Relaxed structures from a DFT study of one impact of a neutral 25 eV F atom on fluorinated monoclinic HfO2(-111), with 18.3 F per nm²; incident along the normal, on a line that passes 1.14 Å from F 1.0 Å above the top and 1.30 Å from Hf 0.5 Å below the top

They can include metastable forms, forms that only their symmetry keeps from distorting, and reference structures, such as a clean host or a free molecule. Many lattices were held, and may come from another functional. Learned potentials proposed many of the starting structures, and made any amorphous part.

A slab after an impact (49 F, 36 Hf and 48 O atoms, net moment 1 μB), relaxed in r2SCAN with the first 45 atoms held:
133
Lattice="11.8704 0 0 -4.9449 11.0328 0 0 0 24.8" pbc="T T F"
F 9.338 1.95 2.002
F 3.736 5.632 2
F -1.868 9.308 2
F 6.496 1.331 2.55
F 0.893 5.012 2.549
F 7.156 8.689 2.55
F 2.478 2.905 2.79
F 8.741 6.584 2.793
F 3.136 10.257 2.793
F -0.059 2.375 2.91
F 6.208 6.051 2.912
F 0.603 9.726 2.913
F 7.902 3.656 3.112
F 2.297 7.333 3.113
F -3.308 11.009 3.113
F 10.588 0.273 3.436
F 4.982 3.952 3.436
F -0.624 7.63 3.437
O 4.238 0.622 3.831
Hf 9.644 2.478 3.787
O -1.368 4.301 3.831
Hf 4.039 6.155 3.787
O 4.898 7.978 3.832
Hf -1.566 9.832 3.787
Hf 6.326 0.195 4.047
Hf 0.721 3.875 4.045
Hf 6.986 7.552 4.046
Hf 3.796 2.488 4.232
Hf -1.809 6.166 4.234
Hf 4.457 9.844 4.234
F 8.348 0.873 4.5
F 2.743 4.551 4.499
F -2.862 8.229 4.502
Hf 0.484 0.349 4.714
Hf 6.749 4.027 4.713
Hf 1.144 7.705 4.713
F 1.806 2.053 4.871
O 5.873 2.157 4.941
F 8.072 5.729 4.874
O 0.267 5.835 4.941
F 2.467 9.407 4.875
O 6.533 9.512 4.942
O -0.677 2.062 5.205
O 5.588 5.74 5.205
O -0.017 9.419 5.206
O 8.455 3.181 5.459
O 2.896 6.922 5.457
O -2.703 10.574 5.463
O 3.794 2.927 6.183
O -1.777 6.624 6.218
O 4.496 10.305 6.156
O 1.029 3.909 6.427
O 6.593 0.229 6.462
O 7.283 7.524 6.468
O 0.23 0.266 6.777
O 6.472 3.945 6.833
O 0.866 7.59 6.853
O -1.523 4.099 6.961
Hf 6.219 9.302 7.037
Hf 5.44 2.001 7.118
Hf -0.314 2.308 7.227
Hf -0.123 5.6 7.228
O 4.884 7.79 7.224
O 4.202 0.424 7.277
Hf 5.963 6.014 7.286
Hf 0.387 9.674 7.311
Hf 8.474 3.48 7.515
O 4.022 5.384 7.501
Hf 2.926 7.175 7.513
Hf -2.678 10.809 7.52
Hf 8.326 0.121 7.646
O 9.604 1.708 7.583
O -1.533 9.051 7.617
Hf 2.721 3.848 7.748
Hf -2.832 7.506 7.782
O 1.72 1.904 8.014
O 8.027 5.54 8.033
O 2.434 9.244 7.961
O -3.955 9.283 8.217
O 7.194 1.913 8.35
O 1.692 5.638 8.438
O 5.145 10.161 8.593
O 4.401 2.909 8.684
O -0.343 3.775 8.679
O -1.23 6.487 8.774
F -0.314 1.157 9.227
O 5.991 6.301 9.362
O 0.553 10.1 9.363
O 2.682 0.142 9.639
O 3.432 7.59 9.557
O 8.789 3.653 9.663
O 3.173 11.026 9.802
O 2.282 3.623 9.924
Hf 1.539 1.703 10.038
O -3.287 7.331 10.008
F 0.83 7.48 9.976
Hf 7.7 5.476 10.085
Hf 2.226 9.176 10.127
F 6.358 3.77 10.24
Hf 5.278 10.746 10.402
F 5.5 1.434 10.468
Hf 7.626 1.927 10.582
F 6.314 8.725 10.617
Hf 4.314 3.36 10.709
F -0.137 4.929 10.714
O -1.432 8.915 10.728
Hf 1.883 5.651 10.823
Hf -1.163 7.004 10.754
O 3.944 5.307 10.854
O 9.696 1.537 11.006
Hf 4.846 7.1 11.049
F -4.589 10.891 11.046
Hf -0.645 10.729 11.059
Hf 10.29 3.441 11.337
F 3.127 1.799 11.439
F 0.254 2.476 11.43
F -2.414 5.4 11.409
F 4.105 9.368 11.401
Hf -3.504 8.956 11.454
F 6.705 6.133 11.726
F 1.075 9.531 11.723
F 2.668 7.312 11.781
F 8.238 3.345 12.002
F 0.258 6.694 12.143
F 7.34 0.898 12.155
F -2.492 10.507 12.221
F 5.159 3.251 12.411
F 1.91 4.555 12.369
F -2.459 7.539 12.443
F 4.738 0.281 12.802
F 4.934 7.369 12.92
F 7.298 8.943 13.001
F -1.299 3.675 13.171
